Relaxed structures from a DFT study of these cases:
- (cyclopentadienyl)trimethoxohafnium adsorbed on amorphous TiO2 with 4.1 OH per nm²
- the reaction O-H* + HfCp(OMe)3 → O-Hf(C5H5)(OMe)2* + MeOH (HfCp(OMe)3 = (cyclopentadienyl)trimethoxohafnium) on amorphous TiO2 with 4.1 OH per nm²
- the reaction HfCp(OMe)3 → Hf(C5H5)(OMe)2* + OMe* (HfCp(OMe)3 = (cyclopentadienyl)trimethoxohafnium) on amorphous TiO2 with 4.1 OH per nm²
- the reaction O-H* + HfCp(OMe)3 → O-Hf(OMe)3* + CpH (HfCp(OMe)3 = (cyclopentadienyl)trimethoxohafnium) on amorphous TiO2 with 4.1 OH per nm²

They can include metastable forms and reference structures, such as a clean host or a free molecule. Learned potentials proposed many of the starting structures, and made any amorphous part.

A slab (C8H20HfO78Ti36), relaxed in r2SCAN+rVV10 with the first 47 atoms held:
143
Lattice="13 0 0 -6.5 11.2583 0 0 0 32.5" pbc="T T F"
O 7.145 3.862 6
O -3.152 5.491 6.403
O 4.19 3.112 6.476
O 3.922 0.177 6.751
Ti 8.773 4.061 6.781
O -2.293 8.465 6.923
O 9.6 2.466 7.042
Ti 5.65 3.967 7.07
Ti -2.344 6.75 7.476
Ti 3.905 1.723 7.724
O 5.365 5.664 7.66
Ti -2.189 10.043 7.885
O -0.652 6.258 7.987
Ti 9.406 1.253 8.396
O 8.118 4.448 8.43
O 4.618 8.38 8.356
O 4.009 11.092 8.418
O 5.609 2.754 8.466
O 7.615 0.843 8.588
O 2.293 1.978 8.579
O -0.467 9.516 8.633
O -3.709 9.711 8.83
Ti 5.281 6.845 9.042
O 4.681 0.531 9.054
O -3.212 6.684 9.059
O 7.301 7.459 9.077
O 1.489 4.777 9.332
O 6.505 10.214 9.358
Ti 4.756 9.804 9.48
Ti 6.247 1.338 9.596
Ti 8.244 5.801 9.605
Ti 0.102 5.889 9.558
Ti -5.104 9.102 9.731
O 9.808 2.031 9.946
O 3.756 6.204 9.909
Ti 1.299 1.832 10.098
Ti 0.307 9.35 10.187
O 2.165 9.78 10.227
O -0.526 1.768 10.281
O 6.402 5.481 10.282
O 0.693 7.411 10.531
Ti 2.87 4.807 10.566
O -1.097 5.112 10.661
O 4.293 3.589 10.766
O 5.373 8.192 10.752
O -0.17 11.157 10.923
O 1.778 0.325 10.963
O 6.779 2.544 11.081
Ti 10.987 1.439 11.214
O 8.908 5.046 11.155
O -1.392 8.989 11.229
O 1.801 3.08 11.35
O 4.377 10.736 11.297
Ti 5.824 4.234 11.424
O -4.392 8.755 11.425
Ti -2.45 4.949 11.845
Ti 2.643 10.152 11.985
O 1.968 5.521 12.098
O 8.74 0.738 12.199
O 10.642 3.06 12.185
Ti 1.52 7.295 12.276
Ti -2.821 8.587 12.3
O 4.707 5.563 12.363
Ti 5.076 7.484 12.354
O 3.121 8.131 12.353
O 0.917 9.355 12.416
O -2.439 6.775 12.513
Ti -0.761 10.455 12.579
Ti 2.136 0.083 12.729
O -2.685 10.63 12.715
Ti 7.432 1.871 12.751
O 6.823 6.999 12.927
O 11.868 1.193 13.101
Ti 1.842 3.381 13.224
O 6.371 3.856 13.281
O 6.255 0.722 13.492
O 5.449 8.952 13.466
O 2.108 1.636 13.608
O -5.584 10.313 13.562
O -2.194 4.784 13.809
O 0.432 6.831 13.795
Ti -1.502 2.979 13.927
H 0.181 5.897 13.89
Ti 7.355 8.364 13.95
O -1.18 9.095 13.872
Ti 5.291 10.769 13.888
O 0.235 3.666 13.965
O -3.739 8.23 14.041
O 3.451 10.473 14.072
O 3.262 3.995 14.207
Ti 4.805 4.901 14.167
O 8.263 2.494 14.316
Ti -2.892 6.479 14.412
O 4.411 6.645 14.633
O 8.516 5.745 14.881
H 7.101 0.35 15.014
Ti 7.571 4.216 15.058
Ti -0.319 8.238 15.149
H 3.973 1.868 15.326
O 1.441 8.746 15.252
O 10.7 2.456 15.412
H 3.796 0.117 15.506
O -1.618 6.952 15.598
O 5.852 11.112 15.598
O 7.762 0.249 15.731
O 5.922 4.676 15.658
O 6.807 8.108 15.66
Ti 2.695 9.933 15.842
C 4.069 1.043 16.035
Ti 8.988 1.889 16.049
Ti 5.128 7.478 16.093
H 6.332 10.404 16.05
H 10.997 0.34 16.449
O 4.087 8.904 16.391
O 5.37 0.965 16.526
O 8.395 3.548 16.53
O 10.04 0.341 16.674
O -0.748 9.416 16.665
H 3.337 1.202 16.841
H -1.696 9.353 16.832
H 5.417 5.596 17.495
O 5.087 6.499 17.615
O 1.755 9.826 17.665
Hf 0.098 11.231 17.669
O 8.075 1.435 17.871
H 1.094 7.865 17.889
H 2.814 8.147 18.235
C 1.813 8.571 18.323
H 9.869 2.167 18.582
H -2.805 10.276 18.662
C 8.839 1.996 18.918
H 4.231 1.61 19.046
C -1.917 10.675 19.13
H 8.418 2.957 19.223
C 4.852 0.782 19.352
H 1.581 8.692 19.383
H -0.733 8.851 19.595
C -0.826 9.925 19.631
H 8.888 1.314 19.769
C 6.111 0.882 19.975
C 0.121 10.83 20.155
H 6.595 1.8 20.264
H 1.071 10.573 20.6

A slab (C8H20HfO78Ti36), relaxed in r2SCAN+rVV10 with the first 47 atoms held:
143
Lattice="13 0 0 -6.5 11.2583 0 0 0 32.5" pbc="T T F"
O 7.145 3.862 6
O -3.152 5.491 6.403
O 4.19 3.112 6.476
O 3.922 0.177 6.751
Ti 8.773 4.061 6.781
O -2.293 8.465 6.923
O 9.6 2.466 7.042
Ti 5.65 3.967 7.07
Ti -2.344 6.75 7.476
Ti 3.905 1.723 7.724
O 5.365 5.664 7.66
Ti -2.189 10.043 7.885
O -0.652 6.258 7.987
Ti 9.406 1.253 8.396
O 8.118 4.448 8.43
O 4.618 8.38 8.356
O 4.009 11.092 8.418
O 5.609 2.754 8.466
O 7.615 0.843 8.588
O 2.293 1.978 8.579
O -0.467 9.516 8.633
O -3.709 9.711 8.83
Ti 5.281 6.845 9.042
O 4.681 0.531 9.054
O -3.212 6.684 9.059
O 7.301 7.459 9.077
O 1.489 4.777 9.332
O 6.505 10.214 9.358
Ti 4.756 9.804 9.48
Ti 6.247 1.338 9.596
Ti 8.244 5.801 9.605
Ti 0.102 5.889 9.558
Ti -5.104 9.102 9.731
O 9.808 2.031 9.946
O 3.756 6.204 9.909
Ti 1.299 1.832 10.098
Ti 0.307 9.35 10.187
O 2.165 9.78 10.227
O -0.526 1.768 10.281
O 6.402 5.481 10.282
O 0.693 7.411 10.531
Ti 2.87 4.807 10.566
O -1.097 5.112 10.661
O 4.293 3.589 10.766
O 5.373 8.192 10.752
O -0.17 11.157 10.923
O 1.778 0.325 10.963
O 6.782 2.545 11.08
Ti 10.987 1.439 11.214
O 8.908 5.045 11.155
O -1.394 8.991 11.228
O 1.8 3.08 11.349
O 4.379 10.735 11.299
Ti 5.823 4.234 11.425
O -4.389 8.759 11.426
Ti -2.45 4.95 11.845
Ti 2.643 10.153 11.985
O 1.966 5.52 12.097
O 8.745 0.74 12.196
O 10.642 3.061 12.184
Ti 1.52 7.294 12.276
Ti -2.82 8.588 12.303
O 4.707 5.562 12.363
Ti 5.077 7.482 12.353
O 3.121 8.13 12.351
O 0.918 9.356 12.418
O -2.444 6.775 12.513
Ti -0.761 10.457 12.578
Ti 2.135 0.083 12.728
Ti 7.439 1.876 12.748
O -2.683 10.635 12.721
O 6.824 6.999 12.927
O 11.864 1.194 13.103
Ti 1.838 3.383 13.223
O 6.367 3.852 13.283
O 6.264 0.723 13.488
O 5.448 8.95 13.465
O 2.104 1.637 13.606
O -5.586 10.313 13.56
O -2.196 4.786 13.809
O 0.43 6.831 13.794
Ti -1.505 2.98 13.928
H 0.181 5.896 13.89
O -1.181 9.089 13.865
Ti 5.288 10.768 13.886
O 0.23 3.667 13.966
O -3.742 8.228 14.044
Ti 7.354 8.365 13.95
O 3.449 10.468 14.071
O 3.253 4.004 14.204
Ti 4.802 4.899 14.168
O 8.269 2.498 14.314
Ti -2.896 6.478 14.415
O 4.413 6.645 14.635
H 4.228 1.675 14.942
O 8.516 5.739 14.888
H 7.116 0.353 14.993
Ti 7.568 4.211 15.066
Ti -0.323 8.236 15.146
O 1.439 8.739 15.261
O 10.698 2.461 15.417
O -1.62 6.954 15.599
O 5.852 11.108 15.595
O 7.769 0.25 15.717
O 5.915 4.668 15.66
O 6.804 8.111 15.661
Ti 2.691 9.931 15.843
H 3.517 0.417 15.961
C 4.151 1.316 15.971
H 6.326 10.396 16.047
Ti 8.991 1.886 16.051
Ti 5.127 7.479 16.095
H 11.004 0.338 16.438
O 4.082 8.903 16.397
O 5.416 1.039 16.484
O 8.386 3.538 16.537
H 3.639 2.089 16.559
O -0.756 9.436 16.648
O 10.047 0.34 16.664
H -1.704 9.372 16.81
H 5.425 5.599 17.501
O 5.088 6.5 17.617
Hf 0.076 11.253 17.642
O 1.749 9.857 17.667
O 8.089 1.42 17.891
H 1.051 7.923 17.997
H 2.796 8.166 18.228
C 1.815 8.622 18.361
H 9.635 2.535 18.673
H -2.784 10.124 18.654
H 4.051 1.509 18.896
C 8.986 1.695 18.947
C -1.932 10.617 19.101
H 9.61 0.821 19.154
C 4.729 0.749 19.251
H 1.654 8.786 19.429
H -0.627 8.914 19.684
C -0.796 9.979 19.655
H 8.442 1.986 19.848
C 5.968 0.978 19.879
H 6.378 1.949 20.11
C 0.074 10.98 20.137
H 1.035 10.82 20.603

A slab (C8H20HfO78Ti36), relaxed in r2SCAN+rVV10 with the first 47 atoms held:
143
Lattice="13 0 0 -6.5 11.2583 0 0 0 32.5" pbc="T T F"
O 7.145 3.862 6
O -3.152 5.491 6.403
O 4.19 3.112 6.476
O 3.922 0.177 6.751
Ti 8.773 4.061 6.781
O -2.293 8.465 6.923
O 9.6 2.466 7.042
Ti 5.65 3.967 7.07
Ti -2.344 6.75 7.476
Ti 3.905 1.723 7.724
O 5.365 5.664 7.66
Ti -2.189 10.043 7.885
O -0.652 6.258 7.987
Ti 9.406 1.253 8.396
O 8.118 4.448 8.43
O 4.618 8.38 8.356
O 4.009 11.092 8.418
O 5.609 2.754 8.466
O 7.615 0.843 8.588
O 2.293 1.978 8.579
O -0.467 9.516 8.633
O -3.709 9.711 8.83
Ti 5.281 6.845 9.042
O 4.681 0.531 9.054
O -3.212 6.684 9.059
O 7.301 7.459 9.077
O 1.489 4.777 9.332
O 6.505 10.214 9.358
Ti 4.756 9.804 9.48
Ti 6.247 1.338 9.596
Ti 8.244 5.801 9.605
Ti 0.102 5.889 9.558
Ti -5.104 9.102 9.731
O 9.808 2.031 9.946
O 3.756 6.204 9.909
Ti 1.299 1.832 10.098
Ti 0.307 9.35 10.187
O 2.165 9.78 10.227
O -0.526 1.768 10.281
O 6.402 5.481 10.282
O 0.693 7.411 10.531
Ti 2.87 4.807 10.566
O -1.097 5.112 10.661
O 4.293 3.589 10.766
O 5.373 8.192 10.752
O -0.17 11.157 10.923
O 1.778 0.325 10.963
O 6.78 2.544 11.081
Ti 10.988 1.438 11.214
O 8.908 5.046 11.156
O -1.394 8.989 11.226
O 4.376 10.735 11.297
O 1.8 3.08 11.35
Ti 5.824 4.234 11.424
O -4.391 8.757 11.425
Ti -2.45 4.949 11.845
Ti 2.644 10.15 11.982
O 1.968 5.522 12.097
O 8.743 0.737 12.196
O 10.641 3.06 12.184
Ti 1.52 7.296 12.278
Ti -2.82 8.586 12.3
O 4.708 5.563 12.363
Ti 5.078 7.485 12.355
O 3.12 8.133 12.356
O 0.915 9.354 12.413
O -2.438 6.774 12.513
Ti -0.76 10.454 12.578
Ti 2.137 0.082 12.728
Ti 7.436 1.869 12.749
O -2.683 10.632 12.715
O 6.822 7.002 12.926
O 11.871 1.195 13.099
Ti 1.841 3.379 13.225
O 6.372 3.855 13.282
O 6.262 0.717 13.494
O 5.447 8.955 13.466
O 2.109 1.635 13.609
O -5.58 10.314 13.566
O -2.195 4.783 13.81
O 0.442 6.834 13.806
Ti -1.503 2.977 13.925
H 0.188 5.9 13.901
O -1.185 9.087 13.866
Ti 5.287 10.772 13.894
O 0.234 3.665 13.967
O -3.741 8.228 14.04
Ti 7.355 8.368 13.95
O 3.455 10.489 14.084
O 3.261 3.996 14.204
Ti 4.805 4.9 14.167
O 8.264 2.49 14.314
Ti -2.893 6.479 14.412
O 4.412 6.642 14.634
O 8.514 5.741 14.879
H 7.109 0.36 15.014
H 4.156 1.78 15.086
Ti 7.57 4.213 15.053
Ti -0.323 8.244 15.151
O 1.429 8.782 15.231
O 10.696 2.449 15.409
H 3.797 0.109 15.535
O -1.624 6.957 15.598
O 5.852 11.116 15.603
O 7.759 0.257 15.74
O 5.923 4.672 15.658
O 6.806 8.112 15.66
C 4.121 1.085 15.928
Ti 2.688 9.932 15.853
Ti 8.989 1.886 16.054
Ti 5.13 7.475 16.094
H 6.337 10.408 16.051
O 4.083 8.897 16.384
H 10.999 0.352 16.457
O 5.369 0.987 16.535
O 8.397 3.544 16.527
H 3.353 1.443 16.628
O -0.743 9.443 16.649
O 10.048 0.348 16.702
H -1.695 9.4 16.8
H 5.433 5.602 17.506
O 5.11 6.507 17.623
O 1.781 9.85 17.674
Hf 0.086 11.242 17.672
O 8.059 1.449 17.898
H 3.365 8.884 18.579
H 9.765 2.227 18.754
C 2.608 9.633 18.81
H -2.606 9.811 18.763
H 3.892 1.227 18.886
C 8.687 2.158 18.946
H 8.285 3.171 19.014
H 3.113 10.56 19.103
C -1.822 10.429 19.178
C 4.662 0.575 19.268
H 2.004 9.268 19.642
C -0.611 9.961 19.746
H -0.301 8.929 19.808
C 5.866 0.987 19.871
H 8.555 1.64 19.898
H 6.158 2.008 20.061
C 0.118 11.084 20.185
H 1.082 11.065 20.669

A slab (C8H20HfO78Ti36), relaxed in r2SCAN+rVV10 with the first 47 atoms held:
143
Lattice="13 0 0 -6.5 11.2583 0 0 0 32.5" pbc="T T F"
O 7.145 3.862 6
O -3.152 5.491 6.403
O 4.19 3.112 6.476
O 3.922 0.177 6.751
Ti 8.773 4.061 6.781
O -2.293 8.465 6.923
O 9.6 2.466 7.042
Ti 5.65 3.967 7.07
Ti -2.344 6.75 7.476
Ti 3.905 1.723 7.724
O 5.365 5.664 7.66
Ti -2.189 10.043 7.885
O -0.652 6.258 7.987
Ti 9.406 1.253 8.396
O 8.118 4.448 8.43
O 4.618 8.38 8.356
O 4.009 11.092 8.418
O 5.609 2.754 8.466
O 7.615 0.843 8.588
O 2.293 1.978 8.579
O -0.467 9.516 8.633
O -3.709 9.711 8.83
Ti 5.281 6.845 9.042
O 4.681 0.531 9.054
O -3.212 6.684 9.059
O 7.301 7.459 9.077
O 1.489 4.777 9.332
O 6.505 10.214 9.358
Ti 4.756 9.804 9.48
Ti 6.247 1.338 9.596
Ti 8.244 5.801 9.605
Ti 0.102 5.889 9.558
Ti -5.104 9.102 9.731
O 9.808 2.031 9.946
O 3.756 6.204 9.909
Ti 1.299 1.832 10.098
Ti 0.307 9.35 10.187
O 2.165 9.78 10.227
O -0.526 1.768 10.281
O 6.402 5.481 10.282
O 0.693 7.411 10.531
Ti 2.87 4.807 10.566
O -1.097 5.112 10.661
O 4.293 3.589 10.766
O 5.373 8.192 10.752
O -0.17 11.157 10.923
O 1.778 0.325 10.963
O 6.775 2.567 11.087
Ti 10.988 1.431 11.197
O 8.898 5.034 11.153
O 1.807 3.082 11.341
O -1.38 8.978 11.284
O 4.393 10.728 11.272
Ti 5.805 4.258 11.445
O -4.4 8.766 11.433
Ti -2.458 4.961 11.836
Ti 2.677 10.12 11.944
O 10.702 3.064 12.147
O 1.967 5.517 12.1
O 8.785 0.71 12.157
Ti 1.511 7.296 12.276
Ti -2.84 8.579 12.329
O 4.68 5.596 12.363
Ti 5.069 7.511 12.36
O 3.131 8.134 12.359
O 0.95 9.324 12.42
O -2.474 6.768 12.524
Ti 2.172 0.098 12.728
Ti 7.444 1.792 12.674
Ti -0.733 10.338 12.693
O -2.694 10.591 12.766
O 6.793 7.005 12.978
O 11.936 1.206 13.082
Ti 1.873 3.401 13.212
O 6.297 3.899 13.326
O 5.459 9.02 13.432
O 6.284 0.687 13.502
O 2.186 1.658 13.592
O -5.575 10.371 13.624
O -2.239 4.76 13.797
O 0.436 6.864 13.791
Ti -1.453 3.033 13.875
O 0.266 3.704 13.943
Ti 5.444 10.837 13.915
H 0.341 5.92 14.006
Ti 7.309 8.392 13.982
O -1.124 9.076 13.983
O 3.509 10.541 14.04
O 8.341 2.581 14.131
O -3.805 8.212 14.051
O 3.224 4.072 14.237
Ti 4.763 4.969 14.192
Ti -3.016 6.436 14.416
O 4.404 6.724 14.658
O 8.421 5.63 14.94
H 7.119 0.375 15.034
Ti 7.438 4.143 15.03
O 1.412 8.992 15.304
O 10.783 2.422 15.359
Ti -0.194 8.141 15.361
O 7.869 0.378 15.66
O 5.836 4.637 15.692
O -1.896 6.871 15.669
O 6.726 8.182 15.684
Ti 2.756 10.124 15.651
O 5.801 11.141 15.67
Ti 9.062 1.914 15.81
H 2.285 6.166 16.081
Ti 5.03 7.598 16.144
H 6.281 10.439 16.135
O 8.181 3.261 16.533
O 3.97 9.013 16.46
O 0.386 6.778 16.555
O 9.859 0.409 16.847
H -1.74 9.515 16.763
H 10.832 0.413 16.872
O -0.974 8.951 16.908
C 1.66 6.318 16.966
H -4.156 8.199 16.957
H 1.538 5.37 17.493
H 5.407 5.672 17.518
H 8.678 5.593 17.569
O 5.03 6.559 17.608
H 2.133 7.041 17.634
H -1.025 2.868 17.774
O -1.144 4.906 17.912
Hf -1.422 6.829 17.903
C -3.792 7.739 17.864
C 9.103 6.368 18.189
H 10.401 3.495 18.307
C -1.511 3.647 18.373
C -3.143 8.395 18.94
H -2.902 9.446 19
O -0.066 7.358 19.192
H 0.756 9.248 19.187
H -1.214 3.508 19.42
C -3.313 6.18 19.463
C -2.857 7.429 19.928
C 0.431 8.459 19.88
H 9.783 5.239 19.983
H 1.291 8.166 20.493
H -0.326 8.898 20.547
H -2.333 7.607 20.854

A slab (C8H20HfO78Ti36), relaxed in r2SCAN+rVV10 with the first 47 atoms held:
143
Lattice="13 0 0 -6.5 11.2583 0 0 0 32.5" pbc="T T F"
O 7.145 3.862 6
O -3.152 5.491 6.403
O 4.19 3.112 6.476
O 3.922 0.177 6.751
Ti 8.773 4.061 6.781
O -2.293 8.465 6.923
O 9.6 2.466 7.042
Ti 5.65 3.967 7.07
Ti -2.344 6.75 7.476
Ti 3.905 1.723 7.724
O 5.365 5.664 7.66
Ti -2.189 10.043 7.885
O -0.652 6.258 7.987
Ti 9.406 1.253 8.396
O 8.118 4.448 8.43
O 4.618 8.38 8.356
O 4.009 11.092 8.418
O 5.609 2.754 8.466
O 7.615 0.843 8.588
O 2.293 1.978 8.579
O -0.467 9.516 8.633
O -3.709 9.711 8.83
Ti 5.281 6.845 9.042
O 4.681 0.531 9.054
O -3.212 6.684 9.059
O 7.301 7.459 9.077
O 1.489 4.777 9.332
O 6.505 10.214 9.358
Ti 4.756 9.804 9.48
Ti 6.247 1.338 9.596
Ti 8.244 5.801 9.605
Ti 0.102 5.889 9.558
Ti -5.104 9.102 9.731
O 9.808 2.031 9.946
O 3.756 6.204 9.909
Ti 1.299 1.832 10.098
Ti 0.307 9.35 10.187
O 2.165 9.78 10.227
O -0.526 1.768 10.281
O 6.402 5.481 10.282
O 0.693 7.411 10.531
Ti 2.87 4.807 10.566
O -1.097 5.112 10.661
O 4.293 3.589 10.766
O 5.373 8.192 10.752
O -0.17 11.157 10.923
O 1.778 0.325 10.963
O 6.795 2.586 11.064
Ti 10.989 1.423 11.197
O 8.904 5.046 11.158
O 1.8 3.083 11.348
O -1.381 8.984 11.275
O 4.385 10.722 11.268
Ti 5.804 4.261 11.449
O -4.382 8.755 11.434
Ti -2.452 4.943 11.84
Ti 2.663 10.15 11.958
O 10.698 3.049 12.146
O 1.947 5.523 12.104
O 8.782 0.729 12.153
O 4.669 5.606 12.346
Ti 1.522 7.306 12.284
O 3.123 8.134 12.344
Ti -2.824 8.575 12.331
Ti 5.078 7.513 12.368
O 0.934 9.363 12.447
O -2.435 6.76 12.538
Ti -0.739 10.465 12.617
Ti 2.156 0.091 12.735
Ti 7.475 1.87 12.676
O -2.692 10.603 12.752
O 6.791 6.989 13.018
O 11.925 1.175 13.078
Ti 1.861 3.403 13.222
O 6.294 3.919 13.327
O 6.199 0.811 13.359
O 5.469 9.013 13.437
O 2.187 1.653 13.595
O -5.567 10.355 13.64
O -2.222 4.742 13.791
Ti -1.477 2.978 13.893
O 0.532 6.915 13.894
Ti 5.399 10.812 13.934
O 0.261 3.652 13.98
H 0.293 5.981 14.013
Ti 7.331 8.38 14.018
O -1.16 9.131 13.957
O 3.47 10.494 14.022
O 8.379 2.682 14.093
O -3.772 8.167 14.074
O 3.233 4.059 14.238
Ti 4.754 5.006 14.181
Ti -2.928 6.416 14.436
O 4.344 6.754 14.617
H 5.584 2.102 15.089
Ti 7.465 4.175 15.064
O 8.547 5.605 15.062
Ti -0.377 8.236 15.247
O 10.743 2.356 15.341
H 3.896 1.674 15.376
O 7.869 0.368 15.528
O -1.605 6.806 15.549
O 1.283 8.92 15.566
Ti 2.63 10.141 15.638
O 5.852 4.757 15.672
O 6.707 8.172 15.693
O 5.809 11.126 15.673
C 4.889 1.695 15.814
Ti 8.961 1.814 15.777
H 6.27 0.265 15.905
O 5.29 0.341 16.107
Ti 4.971 7.633 16.113
H 6.368 10.467 16.112
H 1.406 1.591 16.166
O 3.929 9.037 16.419
O 8.023 3.146 16.524
H 4.896 2.305 16.72
O 9.843 0.36 16.847
H 10.814 0.336 16.868
O -1.14 8.992 16.891
O 2.707 0.384 17.198
C 1.85 1.491 17.16
H -1.751 8.299 17.202
H 2.389 2.417 17.392
H 5.35 5.726 17.433
O 4.944 6.593 17.591
Hf -2.281 10.615 17.794
H 1.039 1.372 17.886
O -3.374 9.01 18.117
H 7.977 7.793 18.236
H -5.362 9.531 18.332
H 6.579 1.478 18.407
C -4.653 8.745 18.625
C 5.909 0.86 18.989
H 0.544 10.211 19.2
H 4.136 2.178 19.259
C 4.621 1.228 19.432
C -0.346 10.788 19.406
H -4.636 8.69 19.721
C 4.066 0.126 20.131
C -1.479 10.339 20.124
H 3.086 0.089 20.584
H -1.613 9.357 20.551

A slab (C8H20HfO78Ti36), relaxed in r2SCAN+rVV10 with the first 47 atoms held:
143
Lattice="13 0 0 -6.5 11.2583 0 0 0 32.5" pbc="T T F"
O 7.145 3.862 6
O -3.152 5.491 6.403
O 4.19 3.112 6.476
O 3.922 0.177 6.751
Ti 8.773 4.061 6.781
O -2.293 8.465 6.923
O 9.6 2.466 7.042
Ti 5.65 3.967 7.07
Ti -2.344 6.75 7.476
Ti 3.905 1.723 7.724
O 5.365 5.664 7.66
Ti -2.189 10.043 7.885
O -0.652 6.258 7.987
Ti 9.406 1.253 8.396
O 8.118 4.448 8.43
O 4.618 8.38 8.356
O 4.009 11.092 8.418
O 5.609 2.754 8.466
O 7.615 0.843 8.588
O 2.293 1.978 8.579
O -0.467 9.516 8.633
O -3.709 9.711 8.83
Ti 5.281 6.845 9.042
O 4.681 0.531 9.054
O -3.212 6.684 9.059
O 7.301 7.459 9.077
O 1.489 4.777 9.332
O 6.505 10.214 9.358
Ti 4.756 9.804 9.48
Ti 6.247 1.338 9.596
Ti 8.244 5.801 9.605
Ti 0.102 5.889 9.558
Ti -5.104 9.102 9.731
O 9.808 2.031 9.946
O 3.756 6.204 9.909
Ti 1.299 1.832 10.098
Ti 0.307 9.35 10.187
O 2.165 9.78 10.227
O -0.526 1.768 10.281
O 6.402 5.481 10.282
O 0.693 7.411 10.531
Ti 2.87 4.807 10.566
O -1.097 5.112 10.661
O 4.293 3.589 10.766
O 5.373 8.192 10.752
O -0.17 11.157 10.923
O 1.778 0.325 10.963
O 6.778 2.567 11.077
Ti 10.989 1.422 11.2
O 8.89 5.037 11.155
O 1.807 3.085 11.334
O -1.385 8.987 11.265
O 4.392 10.716 11.287
Ti 5.809 4.257 11.445
O -4.382 8.768 11.428
Ti -2.461 4.948 11.826
Ti 2.662 10.124 11.961
O 10.689 3.058 12.134
O 1.964 5.508 12.108
O 8.768 0.72 12.157
Ti 1.51 7.295 12.3
Ti -2.827 8.583 12.331
O 4.696 5.581 12.384
Ti 5.084 7.499 12.366
O 3.123 8.123 12.359
O 0.932 9.353 12.433
O -2.448 6.766 12.516
Ti -0.752 10.426 12.622
Ti 2.138 0.078 12.724
Ti 7.456 1.839 12.684
O -2.699 10.628 12.722
O 6.816 6.996 12.977
O 11.893 1.202 13.081
Ti 1.865 3.407 13.2
O 6.345 3.882 13.322
O 6.265 0.738 13.479
O 5.424 8.932 13.524
O 2.133 1.649 13.562
O -5.625 10.334 13.58
O -2.235 4.745 13.771
Ti -1.459 2.999 13.868
O 0.515 6.908 13.868
O -1.195 9.136 13.927
Ti 5.393 10.796 13.907
O 0.257 3.68 13.95
H 0.256 5.979 13.983
Ti 7.316 8.368 14.018
O 3.447 10.476 14.028
O 8.389 2.585 14.14
O -3.781 8.182 14.06
O 3.253 4.003 14.229
Ti 4.781 4.93 14.207
Ti -2.938 6.432 14.407
O 4.377 6.654 14.704
O 8.513 5.602 14.996
H 7.073 0.374 15.068
Ti 7.495 4.139 15.054
Ti -0.424 8.294 15.321
O 10.797 2.45 15.392
O -1.626 6.815 15.512
O 1.335 8.895 15.451
O 5.762 11.12 15.598
O 7.852 0.355 15.652
O 5.874 4.608 15.699
O 6.766 8.082 15.711
Ti 2.68 10.048 15.651
Ti 9.081 1.876 15.807
H -6.286 11.131 16.044
H 2.675 1.672 16.13
H 0.921 1.956 16.069
Ti 5.032 7.598 16.128
O 3.942 8.985 16.458
C 1.725 1.467 16.624
O 8.195 3.209 16.551
O 1.482 0.054 16.655
H 10.856 0.314 16.71
O 9.883 0.352 16.797
O -1.047 9.102 16.803
H -1.948 8.907 17.137
H 8.329 6.803 17.319
H 5.425 5.668 17.42
H 1.751 1.888 17.635
H -2.929 6.631 17.634
O 5.091 6.56 17.608
O -3.655 8.553 17.707
C -3.836 7.166 17.922
H 5.434 10.178 18.303
Hf -4.35 10.28 18.264
H 5.08 1.534 18.39
H -0.725 11.155 18.399
O -2.76 11.254 18.577
C 5.006 0.538 18.835
H 8.959 6.964 18.977
C 6.229 10.14 19.035
H 6.62 7.962 19.185
H 0.077 1.03 19.526
C 6.857 8.967 19.502
C -6.164 11.25 19.674
H 5.171 0.624 19.913
C -5.146 9.346 20.437
C -5.166 10.758 20.552
H -4.481 8.678 20.964
H 1.98 0.096 21.178
